Relaxed structures: In0.125Al0.6875Ga0.1875P/Al0.875Ga0.125As0.75P0.25 on In0.25Ga0.75P(001)

Each layer is strained to the substrate's lattice, and an alloy is one quasirandom cell.

Bulk Al0.875Ga0.125As0.75P0.25, strained in its (001) plane (14 Al, 12 As, 2 Ga and 4 P atoms), relaxed in r2SCAN+rVV10:
32
Lattice="7.8461 0 0 0 7.8461 0 0 0 11.3448" pbc="T T T"
Al 3.97 0.002 0.75
Ga 3.97 3.923 0.732
Al 7.791 3.916 0.743
Al 7.799 0.007 0.753
As 1.967 0.009 2.135
P 5.879 0.009 2.144
As 1.963 3.915 2.137
P 5.876 3.915 2.139
Al 5.844 1.964 3.51
Al 5.881 5.883 3.473
Al 2.007 1.954 3.593
Al 1.966 5.892 3.556
As 7.824 1.954 4.949
As 7.822 5.894 4.949
P 3.95 1.952 4.953
As 3.949 5.894 4.954
Al 3.933 3.883 6.332
Al 3.974 0.04 6.371
Al 7.798 0.002 6.407
Al 7.84 3.923 6.369
As 1.972 0.007 7.786
P 5.877 0.006 7.79
As 1.972 3.917 7.787
As 5.877 3.912 7.788
Al 5.885 1.919 9.186
Al 1.96 1.961 9.238
Al 1.965 5.886 9.224
Ga 5.876 5.921 9.177
As 3.944 1.951 10.647
As 7.824 1.956 10.648
As 3.938 5.896 10.648
As 7.826 5.891 10.648

A superlattice of the two layers (37 Al, 17 As, 7 Ga, 4 In and 31 P atoms), relaxed in r2SCAN:
96
Lattice="7.8461 0 0 0 7.8461 0 0 0 33.4314" pbc="T T T"
In 3.96 3.905 0.642
Al 3.954 0.019 0.652
Al 7.814 3.941 0.701
Al 7.816 7.827 0.694
P 1.882 4.02 2.046
P 1.973 7.756 1.962
P 5.873 0.009 2.08
P 5.97 3.919 2.166
In 1.949 1.946 3.45
Ga 1.961 5.905 3.44
Al 5.897 1.95 3.477
Al 5.889 5.901 3.459
P 0.005 5.901 4.809
P 3.921 5.891 4.805
P 4.011 1.964 4.89
P 7.755 1.957 4.912
Ga 3.935 3.945 6.193
Al 7.836 3.949 6.186
Al 3.935 7.833 6.191
Al 7.836 7.83 6.184
P 1.95 0.003 7.506
P 1.96 3.927 7.531
P 5.898 7.835 7.528
P 5.889 3.937 7.553
Al 5.901 1.948 8.875
Al 1.948 1.95 8.871
Ga 1.945 5.901 8.866
Al 5.897 5.899 8.871
P 3.922 1.866 10.178
P 7.835 5.886 10.236
P 3.929 5.979 10.156
P 0.005 1.966 10.259
In 3.937 3.938 11.612
Al 7.837 3.942 11.604
Al 3.932 7.83 11.602
Al 7.836 7.832 11.599
P 1.959 7.752 12.918
P 1.861 4.019 13.012
P 5.887 7.844 12.979
P 5.991 3.923 13.071
In 1.942 1.939 14.407
Al 5.904 1.944 14.367
Ga 1.939 5.907 14.4
Al 5.907 5.901 14.367
P 3.94 5.891 15.711
P 7.727 1.945 15.846
P 4.038 1.961 15.798
P 7.827 5.906 15.772
Ga 3.981 3.946 17.095
Al 7.788 3.935 17.121
Al 3.986 7.83 17.097
Al 7.783 7.838 17.154
As 1.98 0.009 18.485
As 1.971 3.915 18.495
P 5.875 3.936 18.518
P 5.865 7.834 18.532
Al 2.012 1.952 19.946
Al 5.839 1.965 19.868
Al 1.97 5.894 19.91
Al 5.876 5.882 19.867
P 3.948 1.951 21.313
As 7.825 1.952 21.301
As 3.937 5.893 21.328
As 7.832 5.894 21.315
Al 3.97 0.041 22.734
Al 3.929 3.879 22.692
Al 7.843 3.919 22.726
Al 7.8 0.003 22.767
As 1.971 0.006 24.148
P 5.875 0.004 24.147
As 1.973 3.913 24.144
As 5.875 3.911 24.14
Al 5.881 1.919 25.538
Ga 5.87 5.917 25.534
Al 1.963 1.961 25.593
Al 1.967 5.88 25.581
As 3.942 1.947 27.005
As 7.825 1.962 26.988
As 3.936 5.891 27.013
As 7.826 5.879 26.996
Al 7.803 0.008 28.418
Ga 3.973 3.914 28.442
Al 7.792 3.909 28.443
Al 3.965 0.001 28.457
As 1.943 0.006 29.823
P 5.902 0.015 29.815
As 1.96 3.906 29.845
P 5.883 3.899 29.847
Al 5.903 5.893 31.137
Al 5.866 1.94 31.219
Al 1.937 5.892 31.248
Al 1.985 1.941 31.295
P 3.946 1.859 32.604
As 3.96 5.985 32.562
As 7.828 1.964 32.702
As 7.801 5.88 32.661
